Relaxed point defects in NbS3ClSe2W2 (R3m)

Each is one defect in a periodic cell, named by the atoms that it adds and removes. Nearby atoms may have rearranged, and its site needn't be the most stable one. Unless it was free, the lattice is the bulk crystal's, which may come from another functional.

Se in place of one W atom (Cl9Nb9S27Se19W17, charge -1, atomic moments summing to 0.8 μB), relaxed in r2SCAN+rVV10:
81
Lattice="-4.8678 -8.4313 0 4.8678 -8.4313 0 1.6226 -4.684 19.0879" pbc="T T T"
S 0.001 -13.126 1.563
S -1.622 -10.315 1.562
S 1.623 -10.315 1.565
S -3.243 -7.505 1.562
S 0 -7.504 1.562
S 3.246 -7.504 1.566
S -1.621 -4.696 1.563
S 1.623 -4.695 1.563
S 0.002 -1.883 1.565
Se 0.002 -16.862 4.715
Se -1.621 -14.051 4.715
Se 1.625 -14.052 4.715
Se -3.244 -11.241 4.714
Se 0.002 -11.241 4.715
Se 3.248 -11.241 4.714
Se -1.621 -8.431 4.715
Se 1.624 -8.431 4.715
Se 0.002 -5.62 4.716
W 1.622 -15.919 6.407
W 0 -13.108 6.407
W 3.245 -13.107 6.408
W -1.623 -10.299 6.406
W 1.624 -10.299 6.406
W 4.868 -10.298 6.409
W 0 -7.487 6.408
W 3.246 -7.488 6.407
W 1.623 -4.675 6.408
S 0.002 -16.862 7.931
S -1.62 -14.05 7.929
S 1.624 -14.051 7.929
S -3.244 -11.239 7.931
S 0.002 -11.24 7.93
S 3.248 -11.239 7.931
S -1.622 -8.431 7.928
S 1.625 -8.431 7.928
S 0.002 -5.617 7.929
Se 1.743 -15.908 11.072
Se -0.003 -13.129 11.118
Se 3.254 -13.1 11.079
Se 4.87 -10.367 11.099
Se -1.629 -10.313 11.13
Se 1.633 -10.308 11.13
Se -0.006 -7.458 11.066
Se 3.114 -7.475 11.069
Se 1.61 -4.669 11.087
Se -0.007 -16.188 12.844
W -1.69 -14.032 12.808
W 1.691 -14.024 12.808
W -3.249 -11.285 12.807
W 0.004 -11.252 12.808
W 3.252 -11.29 12.807
W -1.528 -8.421 12.809
W 1.524 -8.415 12.809
W -0.005 -5.61 12.793
S -0.002 -13.123 14.324
S 4.87 -10.374 14.307
S -1.628 -10.306 14.306
S 1.631 -10.302 14.304
S 1.599 -4.68 14.346
S 1.804 -15.882 14.393
S 3.264 -13.111 14.355
S 3.052 -7.45 14.396
S -0.006 -7.447 14.361
Cl 1.62 -17.805 17.361
Cl -0.001 -14.994 17.361
Cl 3.248 -14.99 17.37
Cl -1.625 -12.182 17.36
Cl 1.623 -12.182 17.36
Cl 4.867 -12.18 17.361
Cl -0.001 -9.37 17.361
Cl 3.247 -9.373 17.361
Cl 1.619 -6.558 17.369
Nb 1.625 -15.941 19.067
Nb 0.002 -13.13 19.064
Nb 3.249 -13.128 19.068
Nb -1.621 -10.319 19.065
Nb 1.625 -10.318 19.065
Nb 4.869 -10.32 19.066
Nb 0.002 -7.508 19.07
Nb 3.246 -7.509 19.067
Nb 1.622 -4.696 19.069

Se in place of one Cl atom (Cl8Nb9S27Se19W18, charge -1), relaxed in r2SCAN+rVV10:
81
Lattice="-4.8678 -8.4313 0 4.8678 -8.4313 0 1.6226 -4.684 19.0879" pbc="T T T"
Nb -0.004 -11.26 0.038
Nb 3.241 -11.26 0.039
Nb -1.631 -8.449 0.012
Nb 1.618 -8.45 0.039
Nb -3.249 -5.645 0.012
Nb -0.002 -5.634 0.032
Nb 3.239 -5.634 0.032
Nb 1.618 -2.833 0.032
Nb 0.001 -0.017 0.01
S -0.012 -13.133 1.614
S -1.634 -10.325 1.613
S 1.618 -10.32 1.621
S -3.25 -7.509 1.607
S -0.005 -7.497 1.612
S 3.241 -7.497 1.611
S -1.622 -4.701 1.615
S 1.617 -4.696 1.619
S 0.001 -1.892 1.613
Se 0 -16.861 4.692
Se -1.623 -14.051 4.692
Se 1.622 -14.051 4.693
Se -3.246 -11.24 4.692
Se -0.001 -11.241 4.692
Se 3.245 -11.241 4.692
Se -1.623 -8.43 4.693
Se 1.622 -8.43 4.692
Se -0.001 -5.62 4.692
W 1.621 -15.918 6.388
W -0.002 -13.108 6.388
W 3.243 -13.108 6.388
W -1.625 -10.297 6.388
W 1.621 -10.297 6.387
W 4.866 -10.297 6.387
W -0.002 -7.487 6.388
W 3.243 -7.487 6.388
W 1.621 -4.676 6.388
S -0.001 -16.86 7.908
S -1.623 -14.05 7.908
S 1.622 -14.05 7.908
S -3.246 -11.239 7.908
S 0 -11.24 7.908
S 3.245 -11.239 7.908
S -1.623 -8.429 7.909
S 1.622 -8.429 7.908
S -0.001 -5.619 7.909
Se 1.62 -15.916 11.064
Se -0.003 -13.104 11.067
Se 3.244 -13.104 11.063
Se -1.623 -10.297 11.067
Se 1.621 -10.296 11.069
Se 4.868 -10.295 11.069
Se 0.002 -7.485 11.063
Se 3.245 -7.484 11.069
Se 1.624 -4.673 11.066
W 0.001 -16.859 12.761
W -1.622 -14.048 12.763
W 1.624 -14.048 12.756
W -3.243 -11.239 12.763
W -0.001 -11.239 12.764
W 3.246 -11.239 12.761
W -1.622 -8.426 12.755
W 1.623 -8.428 12.761
W 0 -5.617 12.755
S 1.624 -15.915 14.28
S 0.003 -13.108 14.283
S 3.245 -13.108 14.28
S -1.624 -10.289 14.282
S 1.622 -10.296 14.284
S 4.868 -10.296 14.284
S -0.003 -7.483 14.28
S 3.244 -7.485 14.284
S 1.617 -4.677 14.282
Se -1.628 -12.187 17.329
Cl 1.608 -17.786 17.408
Cl 0.005 -15.013 17.409
Cl 3.239 -14.995 17.411
Cl 1.637 -12.188 17.413
Cl 4.839 -12.188 17.412
Cl 0.001 -9.355 17.407
Cl 3.238 -9.373 17.404
Cl 1.604 -6.581 17.408

S in place of one Nb atom (Cl9Nb8S28Se18W18, charge -1), loosely relaxed in r2SCAN+rVV10:
81
Lattice="-4.8678 -8.4313 0 4.8678 -8.4313 0 1.6226 -4.684 19.0879" pbc="T T T"
Nb 0.025 -11.25 0.027
Nb -1.637 -8.418 0.047
Nb 1.635 -8.403 0.031
Nb -3.238 -5.644 0.047
Nb 0.003 -5.619 0.013
Nb 3.214 -5.581 0.025
Nb 1.648 -2.868 -0.001
Nb -1.583 -2.846 0.01
S 4.472 -8.808 0.665
S 0.005 -13.102 1.61
S -1.611 -10.308 1.587
S 1.639 -10.301 1.609
S -3.185 -7.463 1.64
S 0.003 -7.483 1.596
S -1.619 -4.685 1.611
S 1.598 -4.68 1.644
S 3.134 -7.35 1.673
S 0.071 -2.086 1.697
Se -0.005 -16.868 4.7
Se -1.628 -14.052 4.702
Se 1.621 -14.054 4.693
Se -3.246 -11.246 4.707
Se -0.002 -11.243 4.698
Se 3.239 -11.247 4.704
Se -1.625 -8.434 4.697
Se 1.616 -8.436 4.702
Se -0.005 -5.624 4.698
W 1.619 -15.921 6.389
W -0.003 -13.112 6.392
W 3.239 -13.114 6.395
W -1.625 -10.3 6.396
W 1.617 -10.302 6.397
W 4.862 -10.303 6.397
W -0.006 -7.491 6.394
W 3.239 -7.491 6.393
W 1.616 -4.682 6.396
S -0.003 -16.863 7.912
S -1.625 -14.054 7.914
S 1.618 -14.056 7.913
S -3.248 -11.243 7.916
S -0.003 -11.245 7.915
S 3.241 -11.245 7.917
S -1.628 -8.431 7.914
S 1.619 -8.432 7.915
S -0.004 -5.624 7.916
Se 1.622 -15.918 11.056
Se -0.002 -13.107 11.058
Se 3.245 -13.107 11.06
Se -1.623 -10.299 11.058
Se 1.622 -10.297 11.061
Se 4.866 -10.298 11.058
Se 0 -7.486 11.059
Se 3.243 -7.486 11.059
Se 1.621 -4.677 11.059
W 0.001 -16.861 12.749
W -1.622 -8.431 12.749
W 1.622 -14.05 12.75
W -1.623 -14.049 12.753
W -3.245 -11.242 12.752
W 0 -11.241 12.753
W 3.246 -11.24 12.754
W 1.623 -8.429 12.755
W 0.001 -5.619 12.754
S 1.622 -15.918 14.273
S -0.001 -13.108 14.275
S 3.242 -13.109 14.274
S -1.625 -10.297 14.274
S 1.621 -10.298 14.276
S 4.869 -10.296 14.273
S -0.004 -7.488 14.273
S 3.248 -7.487 14.272
S 1.622 -4.676 14.278
Cl 1.636 -6.721 17.289
Cl 1.643 -17.794 17.407
Cl 0.031 -14.961 17.4
Cl 3.269 -14.957 17.413
Cl 1.611 -12.181 17.427
Cl 4.797 -12.123 17.389
Cl -0.018 -9.387 17.388
Cl 3.241 -9.381 17.351
Cl -1.633 -12.192 17.456

S in place of one Cl atom (Cl8Nb9S28Se18W18, charge -1), relaxed in r2SCAN+rVV10:
81
Lattice="-4.8678 -8.4313 0 4.8678 -8.4313 0 1.6226 -4.684 19.0879" pbc="T T T"
Nb 0 -11.271 0.028
Nb -4.848 -8.451 0.018
Nb -1.64 -8.451 0.018
Nb 1.623 -8.459 0.028
Nb -3.243 -5.668 0.02
Nb 0.003 -5.645 0.031
Nb 3.244 -5.646 0.031
Nb -1.621 -2.84 0.028
Nb 1.623 -2.844 0.03
S -0.007 -13.14 1.612
S -1.627 -10.336 1.608
S 1.623 -10.33 1.608
S -3.245 -7.519 1.635
S 0.003 -7.51 1.608
S 3.244 -7.51 1.608
S -1.615 -4.707 1.612
S 1.622 -4.707 1.618
S 0.004 -1.905 1.609
Se 0 -16.864 4.691
Se -1.622 -14.054 4.69
Se 1.623 -14.053 4.69
Se -3.245 -11.243 4.69
Se 0 -11.243 4.689
Se 3.246 -11.243 4.689
Se -1.622 -8.433 4.691
Se 1.623 -8.432 4.691
Se 0 -5.623 4.69
W 1.621 -15.921 6.386
W -0.001 -13.111 6.386
W 3.244 -13.111 6.386
W -1.624 -10.3 6.386
W 1.622 -10.3 6.386
W 4.867 -10.3 6.386
W -0.001 -7.49 6.386
W 3.244 -7.49 6.386
W 1.621 -4.679 6.385
S 0 -16.864 7.907
S -1.622 -14.053 7.906
S 1.623 -14.053 7.906
S -3.245 -11.243 7.906
S 0 -11.243 7.906
S 3.246 -11.243 7.906
S -1.623 -8.432 7.907
S 1.623 -8.432 7.907
S 0 -5.621 7.907
Se 1.618 -15.917 11.067
Se -0.005 -13.106 11.068
Se 3.242 -13.106 11.067
Se -1.626 -10.297 11.068
Se 1.618 -10.297 11.069
Se 4.865 -10.297 11.069
Se -0.003 -7.486 11.067
Se 3.242 -7.485 11.069
Se 1.62 -4.675 11.068
W -0.002 -16.86 12.762
W -1.625 -14.049 12.764
W 1.62 -14.049 12.76
W -3.246 -11.24 12.764
W -0.003 -11.24 12.764
W 3.243 -11.24 12.762
W -1.625 -8.43 12.76
W 1.62 -8.429 12.762
W -0.002 -5.618 12.76
S 1.62 -15.917 14.282
S -0.003 -13.108 14.286
S 3.242 -13.108 14.282
S -1.626 -10.295 14.285
S 1.619 -10.297 14.284
S 4.864 -10.297 14.284
S -0.004 -7.486 14.282
S 3.242 -7.486 14.284
S 1.618 -4.676 14.286
Cl 1.62 -17.812 17.403
Cl 0.001 -15.01 17.403
Cl 3.244 -15.006 17.402
Cl 1.625 -12.197 17.408
Cl 4.863 -12.197 17.409
Cl 0 -9.381 17.402
Cl 3.243 -9.385 17.402
Cl 1.619 -6.579 17.402
S -1.624 -12.196 17.493

Cl in place of one Nb atom (Cl10Nb8S27Se18W18, charge -2), relaxed in r2SCAN+rVV10:
81
Lattice="-4.8678 -8.4313 0 4.8678 -8.4313 0 1.6226 -4.684 19.0879" pbc="T T T"
Nb 0.002 -5.631 0.033
Nb 0.008 -11.336 0.074
Nb -1.543 -8.439 0.1
Nb 1.553 -8.433 0.097
Nb -3.143 -5.763 0.083
Nb 3.154 -5.766 0.082
Nb -1.563 -2.836 0.072
Nb 1.576 -2.836 0.074
Cl 0.004 -15.942 0.251
S 0.005 -13.203 1.649
S -1.618 -10.367 1.629
S 1.629 -10.365 1.628
S -1.593 -4.705 1.632
S 1.6 -4.706 1.631
S 0.005 -1.851 1.566
S 0.001 -7.446 1.669
S -2.749 -7.417 1.908
S 2.755 -7.417 1.901
Se 0 -16.868 4.681
Se -1.623 -14.055 4.695
Se 1.623 -14.056 4.694
Se -3.246 -11.252 4.69
Se 0 -11.257 4.698
Se 3.245 -11.253 4.69
Se -1.614 -8.455 4.698
Se 1.613 -8.454 4.699
Se 0 -5.633 4.689
W 1.625 -15.93 6.381
W -0.001 -13.122 6.398
W 3.245 -13.122 6.392
W -1.623 -10.315 6.399
W 1.62 -10.315 6.398
W 4.866 -10.307 6.383
W -0.002 -7.503 6.392
W 3.239 -7.499 6.381
W 1.62 -4.69 6.392
S -0.001 -16.869 7.901
S -1.626 -14.067 7.911
S 1.626 -14.067 7.911
S -3.252 -11.252 7.91
S 0 -11.255 7.919
S 3.251 -11.252 7.909
S -1.625 -8.441 7.912
S 1.624 -8.441 7.912
S 0 -5.634 7.911
Se 1.62 -15.928 11.036
Se -0.005 -13.111 11.038
Se 3.244 -13.111 11.038
Se -1.625 -10.304 11.042
Se 1.62 -10.303 11.045
Se 4.864 -10.304 11.042
Se 0 -7.491 11.041
Se 3.24 -7.492 11.042
Se 1.62 -4.68 11.041
W -0.003 -16.866 12.733
W -1.625 -14.055 12.735
W 1.621 -14.059 12.724
W -3.247 -11.246 12.737
W -0.001 -11.248 12.738
W 3.244 -11.247 12.738
W -1.622 -8.434 12.732
W 1.621 -8.434 12.739
W 0 -5.624 12.735
S 1.62 -15.924 14.256
S 0.003 -13.12 14.252
S 3.237 -13.121 14.252
S -1.626 -10.3 14.257
S 1.62 -10.305 14.263
S 4.865 -10.299 14.257
S -0.004 -7.491 14.261
S 3.243 -7.491 14.26
S 1.62 -4.682 14.263
Cl -1.318 -12.151 17.231
Cl 4.564 -12.145 17.231
Cl 1.622 -12.196 17.433
Cl 0.001 -9.356 17.415
Cl 3.248 -9.354 17.421
Cl 1.628 -6.552 17.438
Cl 1.624 -17.913 17.451
Cl 0.013 -15.052 17.464
Cl 3.241 -15.05 17.466

Cl in place of one Nb atom (Cl10Nb8S27Se18W18, charge -1, atomic moments summing to 0.8 μB), loosely relaxed in r2SCAN+rVV10:
81
Lattice="-4.8678 -8.4313 0 4.8678 -8.4313 0 1.6226 -4.684 19.0879" pbc="T T T"
Nb 0.002 -5.621 0.012
Nb 0.007 -11.323 0.053
Nb -1.566 -8.43 0.085
Nb 1.572 -8.42 0.087
Nb -3.149 -5.745 0.057
Nb 3.156 -5.745 0.061
Nb -1.554 -2.843 0.068
Nb 1.568 -2.842 0.065
Cl 0.005 -15.91 0.264
S 0.006 -13.186 1.633
S -1.621 -10.365 1.614
S 1.63 -10.362 1.615
S 0.001 -7.457 1.63
S -1.596 -4.71 1.617
S 1.599 -4.705 1.619
S 0.004 -1.853 1.567
S -2.771 -7.45 1.854
S 2.774 -7.439 1.859
Se 0 -16.869 4.694
Se -1.623 -14.057 4.706
Se 1.623 -14.058 4.706
Se -3.246 -11.254 4.7
Se 0 -11.255 4.707
Se 3.246 -11.254 4.699
Se -1.613 -8.452 4.714
Se 1.613 -8.452 4.714
Se 0 -5.635 4.705
W 1.623 -15.931 6.392
W -0.001 -13.122 6.402
W 3.245 -13.121 6.398
W -1.624 -10.315 6.403
W 1.622 -10.315 6.403
W 4.866 -10.308 6.391
W -0.001 -7.502 6.405
W 3.241 -7.499 6.392
W 1.62 -4.69 6.398
S -0.001 -16.871 7.91
S -1.624 -14.066 7.917
S 1.624 -14.066 7.918
S -3.25 -11.252 7.917
S 0 -11.255 7.923
S 3.25 -11.253 7.916
S -1.626 -8.443 7.92
S 1.625 -8.444 7.92
S 0 -5.631 7.92
Se 1.62 -15.929 11.04
Se -0.005 -13.114 11.043
Se 3.245 -13.114 11.043
Se -1.624 -10.306 11.046
Se 1.62 -10.304 11.049
Se 4.864 -10.305 11.046
Se 0 -7.494 11.046
Se 3.241 -7.494 11.046
Se 1.62 -4.682 11.045
W -0.002 -16.867 12.736
W -1.625 -14.057 12.739
W 1.621 -14.061 12.729
W -3.246 -11.248 12.74
W -0.001 -11.249 12.741
W 3.244 -11.249 12.741
W -1.623 -8.436 12.736
W 1.622 -8.437 12.743
W 0.001 -5.626 12.739
S 1.62 -15.925 14.259
S 0.003 -13.122 14.254
S 3.237 -13.122 14.254
S -1.626 -10.302 14.259
S 1.62 -10.306 14.265
S 4.866 -10.301 14.259
S -0.004 -7.493 14.262
S 3.244 -7.493 14.262
S 1.62 -4.683 14.265
Cl -1.324 -12.151 17.244
Cl 4.573 -12.148 17.253
Cl 1.623 -17.9 17.44
Cl 1.622 -12.196 17.431
Cl 0.003 -9.354 17.411
Cl 3.245 -9.354 17.414
Cl 1.627 -6.566 17.43
Cl 0.003 -15.049 17.455
Cl 3.253 -15.045 17.461

Cl in place of one W atom (Cl10Nb9S27Se18W17, charge +1), relaxed in r2SCAN+rVV10:
81
Lattice="-4.8678 -8.4313 0 4.8678 -8.4313 0 1.6226 -4.684 19.0879" pbc="T T T"
Nb 0.001 -11.27 0.033
Nb -1.624 -8.461 0.029
Nb 1.621 -8.458 0.033
Nb 3.244 -5.651 0.033
Nb -3.246 -5.65 0.032
Nb -0.002 -5.649 0.031
Nb -1.624 -2.839 0.036
Nb 1.62 -2.839 0.033
Nb -0.001 -0.027 0.033
S -0.001 -13.138 1.612
S -1.625 -10.327 1.611
S 1.62 -10.326 1.616
S -3.246 -7.518 1.611
S -0.004 -7.517 1.611
S 3.243 -7.517 1.615
S -1.624 -4.708 1.613
S 1.619 -4.706 1.612
S -0.002 -1.895 1.616
Se 0.004 -16.877 4.729
Se -1.618 -14.064 4.731
Se 1.626 -14.064 4.731
Se -3.241 -11.255 4.732
Se 0.004 -11.254 4.735
Se 3.249 -11.255 4.732
Se -1.617 -8.444 4.731
Se 1.625 -8.444 4.732
Se 0.004 -5.633 4.732
W 1.625 -15.932 6.419
W 0.002 -13.122 6.425
W 3.247 -13.121 6.424
W -1.622 -10.31 6.425
W 1.627 -10.31 6.425
W 4.87 -10.31 6.422
W 0.002 -7.499 6.426
W 3.248 -7.5 6.42
W 1.625 -4.689 6.424
S 0.004 -16.874 7.94
S -1.62 -14.069 7.94
S 1.628 -14.069 7.94
S -3.243 -11.253 7.94
S 0.004 -11.253 7.94
S 3.251 -11.253 7.941
S -1.623 -8.44 7.94
S 1.63 -8.44 7.94
S 0.004 -5.631 7.94
Se 1.831 -15.964 10.999
Se 3.258 -13.098 10.997
Se 4.869 -10.307 11.023
Se -0.007 -7.463 10.973
Se 3.025 -7.529 11.001
Se 1.605 -4.667 11
Se -0.003 -13.172 11.08
Se -1.624 -10.344 11.068
Se 1.627 -10.34 11.071
W -1.752 -14.085 12.747
W 1.748 -14.084 12.744
W -3.28 -11.275 12.733
W 3.288 -11.274 12.735
W -0.004 -5.597 12.708
Cl -0.005 -15.856 12.801
W 0.002 -11.275 12.752
W -1.531 -8.433 12.752
W 1.524 -8.426 12.754
S -1.634 -10.334 14.244
S 1.635 -10.33 14.244
S 4.869 -10.323 14.212
S -0.002 -13.164 14.252
S 3.285 -13.108 14.274
S -0.008 -7.43 14.281
S 1.576 -4.674 14.273
S 1.945 -15.904 14.367
S 2.907 -7.467 14.373
Cl 1.619 -17.818 17.413
Cl -0.004 -15.008 17.408
Cl 3.246 -15.004 17.42
Cl -1.627 -12.195 17.409
Cl 1.619 -12.195 17.409
Cl 4.864 -12.193 17.411
Cl -0.004 -9.383 17.409
Cl 3.241 -9.386 17.412
Cl 1.614 -6.572 17.42

Cl in place of one W atom (Cl10Nb9S27Se18W17, charge -1), relaxed in r2SCAN+rVV10:
81
Lattice="-4.8678 -8.4313 0 4.8678 -8.4313 0 1.6226 -4.684 19.0879" pbc="T T T"
S 0.001 -13.135 1.567
S -1.623 -10.323 1.567
S 1.621 -10.325 1.574
S -3.242 -7.511 1.569
S -0.002 -7.51 1.566
S 3.244 -7.511 1.574
S -1.621 -4.706 1.566
S 1.623 -4.703 1.564
S 0 -1.895 1.573
Se 0.006 -16.85 4.705
Se -1.616 -14.039 4.705
Se 1.63 -14.04 4.705
Se -3.239 -11.229 4.704
Se 0.007 -11.229 4.702
Se 3.253 -11.23 4.704
Se -1.618 -8.417 4.703
Se 1.629 -8.417 4.704
Se 0.006 -5.608 4.705
W 1.627 -15.907 6.398
W 0.007 -13.094 6.395
W 3.249 -13.096 6.397
W -1.615 -10.285 6.393
W 1.627 -10.286 6.394
W 4.873 -10.285 6.397
W 0.004 -7.477 6.395
W 3.25 -7.475 6.397
W 1.628 -4.664 6.396
S 0.006 -16.849 7.92
S -1.614 -14.036 7.916
S 1.629 -14.04 7.921
S -3.235 -11.226 7.915
S 0.008 -11.226 7.919
S 3.25 -11.226 7.917
S -1.618 -8.418 7.919
S 1.627 -8.419 7.917
S 0.006 -5.608 7.918
Se 4.932 -10.459 10.962
Se 3.145 -7.347 11.015
Se 0.054 -13.106 11.107
Se 3.237 -13.114 11.073
Se -1.585 -10.258 11.104
Se -0.024 -7.491 11.089
Se 1.608 -4.672 11.056
Se 1.58 -15.954 11.166
Se 1.691 -10.239 11.158
W 1.668 -14.083 12.808
W -1.653 -13.995 12.794
W -3.212 -11.279 12.783
W 3.351 -11.319 12.807
W 0.022 -11.232 12.787
W -1.612 -8.391 12.812
W 1.605 -8.283 12.828
W -0.028 -5.624 12.764
Cl 3.941 -8.946 13.17
S 1.675 -15.898 14.34
S 0.024 -13.093 14.294
S 3.257 -13.142 14.329
S -1.601 -10.289 14.288
S 1.628 -10.295 14.309
S -0.037 -7.451 14.339
S 1.584 -4.669 14.277
S 5.065 -10.652 14.454
S 3.015 -7.106 14.471
Cl 1.623 -17.809 17.368
Cl 0.001 -15.001 17.367
Cl 3.24 -15.001 17.371
Cl -1.629 -12.193 17.364
Cl 1.623 -12.192 17.365
Cl 4.867 -12.198 17.381
Cl -0.002 -9.378 17.365
Cl 3.248 -9.377 17.357
Cl 1.612 -6.564 17.383
Nb 1.624 -15.948 19.072
Nb 0.001 -13.138 19.069
Nb 3.246 -13.141 19.077
Nb -1.622 -10.328 19.07
Nb 1.626 -10.326 19.066
Nb 4.87 -10.327 19.071
Nb -0.003 -7.516 19.077
Nb 3.246 -7.516 19.07
Nb 1.623 -4.706 19.082

Cl in place of one W atom (Cl10Nb9S27Se18W17, charge -3), relaxed in r2SCAN+rVV10:
81
Lattice="-4.8678 -8.4313 0 4.8678 -8.4313 0 1.6226 -4.684 19.0879" pbc="T T T"
S 0.002 -13.165 1.564
S -1.63 -10.355 1.563
S 1.624 -10.358 1.571
S -3.247 -7.537 1.562
S -0.003 -7.546 1.562
S 3.247 -7.535 1.58
S -1.621 -4.727 1.561
S 1.619 -4.728 1.558
S 0 -1.911 1.569
Se 0.011 -16.848 4.705
Se -1.61 -14.042 4.702
Se 1.636 -14.039 4.707
Se -3.236 -11.23 4.7
Se 0.012 -11.229 4.704
Se 3.26 -11.233 4.702
Se -1.612 -8.418 4.704
Se 1.635 -8.418 4.7
Se 0.015 -5.611 4.705
W 1.633 -15.905 6.401
W 0.011 -13.096 6.397
W 3.258 -13.097 6.401
W -1.616 -10.286 6.394
W 1.638 -10.285 6.394
W 4.879 -10.288 6.398
W 0.013 -7.482 6.399
W 3.25 -7.477 6.402
W 1.636 -4.663 6.398
S 0.011 -16.849 7.923
S -1.611 -14.035 7.922
S 1.634 -14.036 7.927
S -3.234 -11.225 7.921
S 0.013 -11.225 7.921
S 3.258 -11.227 7.923
S -1.613 -8.419 7.924
S 1.632 -8.42 7.925
S 0.015 -5.609 7.924
Se 3.052 -7.251 10.916
Se 4.953 -10.42 10.976
Se 0.052 -13.093 11.113
Se 3.242 -13.068 11.091
Se -1.578 -10.259 11.122
Se -0.047 -7.459 11.1
Se 1.58 -4.607 11.073
Se 1.567 -15.945 11.179
Se 1.7 -10.231 11.166
W 1.682 -14.068 12.806
W -1.688 -13.965 12.777
W -3.189 -11.255 12.825
W 3.371 -11.286 12.843
W 0.035 -11.222 12.8
W -1.609 -8.393 12.83
W 1.615 -8.246 12.807
W -0.031 -5.586 12.78
Cl 3.909 -8.922 13.079
S 1.669 -15.892 14.335
S 0.019 -13.104 14.282
S -1.575 -10.281 14.315
S 1.637 -10.259 14.314
S -0.027 -7.435 14.337
S 1.584 -4.646 14.306
S 3.248 -13.121 14.351
S 3.008 -7.09 14.459
S 5.059 -10.661 14.553
Cl -0.01 -15.022 17.348
Cl -1.636 -12.204 17.344
Cl 3.235 -9.402 17.347
Cl 1.609 -6.574 17.344
Cl 1.62 -17.829 17.367
Cl 3.243 -15.018 17.36
Cl 1.623 -12.218 17.353
Cl 4.867 -12.21 17.354
Cl -0.002 -9.395 17.352
Nb 1.617 -15.97 19.079
Nb -0.008 -13.168 19.064
Nb 3.262 -13.162 19.081
Nb -1.617 -10.351 19.066
Nb 1.619 -10.356 19.061
Nb 4.868 -10.358 19.071
Nb 0.011 -7.534 19.069
Nb 3.231 -7.532 19.064
Nb 1.614 -4.723 19.066

Cl in place of one W atom (Cl10Nb9S27Se18W17, charge -2, atomic moments summing to 0.8 μB), loosely relaxed in r2SCAN+rVV10:
81
Lattice="-4.8678 -8.4313 0 4.8678 -8.4313 0 1.6226 -4.684 19.0879" pbc="T T T"
S -0.001 -13.138 1.559
S -1.628 -10.326 1.558
S 1.619 -10.331 1.567
S -3.245 -7.513 1.56
S -0.005 -7.515 1.558
S 3.242 -7.512 1.57
S -1.623 -4.707 1.558
S 1.619 -4.704 1.555
S -0.002 -1.896 1.566
Se 0.006 -16.848 4.707
Se -1.615 -14.039 4.706
Se 1.631 -14.04 4.707
Se -3.239 -11.229 4.704
Se 0.008 -11.229 4.703
Se 3.255 -11.231 4.704
Se -1.617 -8.417 4.705
Se 1.63 -8.417 4.704
Se 0.008 -5.608 4.707
W 1.628 -15.906 6.4
W 0.008 -13.095 6.397
W 3.251 -13.096 6.399
W -1.616 -10.285 6.395
W 1.63 -10.286 6.394
W 4.874 -10.286 6.398
W 0.005 -7.478 6.397
W 3.249 -7.475 6.4
W 1.63 -4.663 6.398
S 0.007 -16.849 7.923
S -1.614 -14.035 7.919
S 1.63 -14.038 7.925
S -3.235 -11.225 7.918
S 0.009 -11.226 7.921
S 3.253 -11.226 7.92
S -1.617 -8.418 7.922
S 1.628 -8.42 7.92
S 0.008 -5.608 7.921
Se 4.949 -10.443 10.969
Se 3.102 -7.306 10.982
Se 0.056 -13.114 11.113
Se 3.245 -13.098 11.085
Se -1.567 -10.272 11.11
Se -0.027 -7.486 11.101
Se 1.597 -4.645 11.066
Se 1.581 -15.962 11.168
Se 1.705 -10.242 11.171
W 1.683 -14.091 12.806
W -1.674 -13.989 12.791
W -3.187 -11.272 12.797
W 3.369 -11.312 12.831
W 0.036 -11.241 12.795
W -1.607 -8.411 12.82
W 1.615 -8.272 12.831
W -0.025 -5.611 12.775
Cl 3.922 -8.951 13.143
S 1.666 -15.912 14.329
S 0.027 -13.114 14.287
S 3.256 -13.143 14.343
S -1.579 -10.3 14.301
S 1.635 -10.292 14.318
S -0.037 -7.451 14.339
S 1.583 -4.656 14.294
S 5.072 -10.677 14.512
S 2.991 -7.094 14.49
Cl 3.242 -9.379 17.346
Cl 1.62 -17.81 17.36
Cl -0.005 -15.001 17.353
Cl 3.237 -15.001 17.36
Cl -1.634 -12.192 17.352
Cl 1.621 -12.194 17.356
Cl 4.864 -12.199 17.37
Cl -0.004 -9.377 17.355
Cl 1.608 -6.561 17.367
Nb 1.619 -15.949 19.066
Nb -0.004 -13.142 19.06
Nb 3.248 -13.143 19.074
Nb -1.623 -10.329 19.062
Nb 1.622 -10.328 19.057
Nb 4.866 -10.33 19.065
Nb -0.002 -7.516 19.068
Nb 3.239 -7.515 19.06
Nb 1.618 -4.707 19.072
